Relaxed structures from a DFT study of O3 adsorbed on Ir(111)

They can include metastable forms and reference structures, such as a clean host or a free molecule. Learned potentials proposed many of the starting structures, and made any amorphous part.

A slab (Ir96O3), relaxed in rev-vdW-DF2 with the first 64 atoms held:
99
Lattice="10.9144 0 0 -5.4572 9.4522 0 0 0 27.5" pbc="T T F"
Ir 1.364 0.788 6
Ir 4.093 0.788 6
Ir 6.822 0.788 6
Ir 9.55 0.788 6
Ir 0 3.151 6
Ir 2.729 3.151 6
Ir 5.457 3.151 6
Ir 8.186 3.151 6
Ir -1.364 5.514 6
Ir 1.364 5.514 6
Ir 4.093 5.514 6
Ir 6.822 5.514 6
Ir -2.729 7.877 6
Ir 0 7.877 6
Ir 2.729 7.877 6
Ir 5.457 7.877 6
Ir 0 0 8.228
Ir 2.729 0 8.228
Ir 5.457 0 8.228
Ir 8.186 0 8.228
Ir -1.364 2.363 8.228
Ir 1.364 2.363 8.228
Ir 4.093 2.363 8.228
Ir 6.822 2.363 8.228
Ir -2.729 4.726 8.228
Ir 0 4.726 8.228
Ir 2.729 4.726 8.228
Ir 5.457 4.726 8.228
Ir -4.093 7.089 8.228
Ir -1.364 7.089 8.228
Ir 1.364 7.089 8.228
Ir 4.093 7.089 8.228
Ir 0 1.575 10.456
Ir 2.729 1.575 10.456
Ir 5.457 1.575 10.456
Ir 8.186 1.575 10.456
Ir -1.364 3.938 10.456
Ir 1.364 3.938 10.456
Ir 4.093 3.938 10.456
Ir 6.822 3.938 10.456
Ir -2.729 6.301 10.456
Ir 0 6.301 10.456
Ir 2.729 6.301 10.456
Ir 5.457 6.301 10.456
Ir -4.093 8.665 10.456
Ir -1.364 8.665 10.456
Ir 1.364 8.665 10.456
Ir 4.093 8.665 10.456
Ir 1.364 0.788 12.684
Ir 4.093 0.788 12.684
Ir 6.822 0.788 12.684
Ir 9.55 0.788 12.684
Ir 0 3.151 12.684
Ir 2.729 3.151 12.684
Ir 5.457 3.151 12.684
Ir 8.186 3.151 12.684
Ir -1.364 5.514 12.684
Ir 1.364 5.514 12.684
Ir 4.093 5.514 12.684
Ir 6.822 5.514 12.684
Ir -2.729 7.877 12.684
Ir 0 7.877 12.684
Ir 2.729 7.877 12.684
Ir 5.457 7.877 12.684
Ir 0.002 0.002 14.897
Ir 2.734 0.033 14.919
Ir 5.459 0.028 14.926
Ir 6.805 2.347 14.928
Ir -1.361 2.358 14.898
Ir 1.396 2.362 14.95
Ir 4.096 2.377 14.902
Ir 0.014 4.711 14.905
Ir 2.726 4.727 14.854
Ir 5.455 4.719 14.899
Ir 8.186 4.713 14.893
Ir -4.089 7.09 14.883
Ir -1.358 7.091 14.876
Ir 1.369 7.083 14.904
Ir 4.086 7.082 14.912
Ir 2.729 9.45 14.892
Ir -1.358 8.585 17.048
Ir -0.012 1.565 17.083
Ir 8.209 1.564 17.084
Ir -1.363 3.923 17.075
Ir 1.323 3.923 17.149
Ir 6.83 3.936 17.073
Ir 4.135 3.987 17.096
Ir -2.723 6.286 17.075
Ir -0.027 6.303 17.069
Ir 5.511 6.315 17.071
Ir -4.099 8.645 17.073
Ir 1.389 8.645 17.079
Ir 4.099 8.66 17.083
Ir 2.757 1.511 17.196
Ir 5.46 1.548 17.19
Ir 2.73 6.339 17.153
O 2.728 4.697 18.394
O 3.401 1.551 19.051
O 4.805 1.556 19.059

A slab (Ir96O3), relaxed in rev-vdW-DF2 with the first 64 atoms held:
99
Lattice="10.9144 0 0 -5.4572 9.4522 0 0 0 27.5" pbc="T T F"
Ir 1.364 0.788 6
Ir 4.093 0.788 6
Ir 6.822 0.788 6
Ir 9.55 0.788 6
Ir 0 3.151 6
Ir 2.729 3.151 6
Ir 5.457 3.151 6
Ir 8.186 3.151 6
Ir -1.364 5.514 6
Ir 1.364 5.514 6
Ir 4.093 5.514 6
Ir 6.822 5.514 6
Ir -2.729 7.877 6
Ir 0 7.877 6
Ir 2.729 7.877 6
Ir 5.457 7.877 6
Ir 0 0 8.228
Ir 2.729 0 8.228
Ir 5.457 0 8.228
Ir 8.186 0 8.228
Ir -1.364 2.363 8.228
Ir 1.364 2.363 8.228
Ir 4.093 2.363 8.228
Ir 6.822 2.363 8.228
Ir -2.729 4.726 8.228
Ir 0 4.726 8.228
Ir 2.729 4.726 8.228
Ir 5.457 4.726 8.228
Ir -4.093 7.089 8.228
Ir -1.364 7.089 8.228
Ir 1.364 7.089 8.228
Ir 4.093 7.089 8.228
Ir 0 1.575 10.456
Ir 2.729 1.575 10.456
Ir 5.457 1.575 10.456
Ir 8.186 1.575 10.456
Ir -1.364 3.938 10.456
Ir 1.364 3.938 10.456
Ir 4.093 3.938 10.456
Ir 6.822 3.938 10.456
Ir -2.729 6.301 10.456
Ir 0 6.301 10.456
Ir 2.729 6.301 10.456
Ir 5.457 6.301 10.456
Ir -4.093 8.665 10.456
Ir -1.364 8.665 10.456
Ir 1.364 8.665 10.456
Ir 4.093 8.665 10.456
Ir 1.364 0.788 12.684
Ir 4.093 0.788 12.684
Ir 6.822 0.788 12.684
Ir 9.55 0.788 12.684
Ir 0 3.151 12.684
Ir 2.729 3.151 12.684
Ir 5.457 3.151 12.684
Ir 8.186 3.151 12.684
Ir -1.364 5.514 12.684
Ir 1.364 5.514 12.684
Ir 4.093 5.514 12.684
Ir 6.822 5.514 12.684
Ir -2.729 7.877 12.684
Ir 0 7.877 12.684
Ir 2.729 7.877 12.684
Ir 5.457 7.877 12.684
Ir 2.737 0.003 14.892
Ir -1.361 2.356 14.892
Ir 1.373 2.362 14.887
Ir 4.1 2.364 14.9
Ir 6.826 2.358 14.893
Ir -2.726 4.722 14.895
Ir 0.005 4.722 14.895
Ir 5.459 4.727 14.893
Ir 2.738 4.755 14.935
Ir -4.093 7.088 14.897
Ir -1.364 7.087 14.891
Ir 1.365 7.085 14.887
Ir 4.096 7.104 14.934
Ir 0.034 9.438 14.94
Ir 2.75 9.437 14.94
Ir 5.454 9.443 14.914
Ir 0.022 1.591 17.072
Ir 2.737 1.572 17.077
Ir 5.466 1.577 17.085
Ir 8.186 1.613 17.077
Ir -1.354 3.923 17.08
Ir 1.37 3.921 17.079
Ir 4.108 3.928 17.084
Ir 6.83 3.931 17.084
Ir -2.726 6.293 17.08
Ir -0.045 6.267 17.058
Ir 2.717 6.271 17.13
Ir 5.498 6.265 17.078
Ir -4.052 8.661 17.074
Ir -1.368 8.658 17.078
Ir 1.342 8.651 17.135
Ir 4.13 8.674 17.146
O 2.027 7.444 18.806
O 4.055 8.657 19.102
O 2.973 7.981 19.741
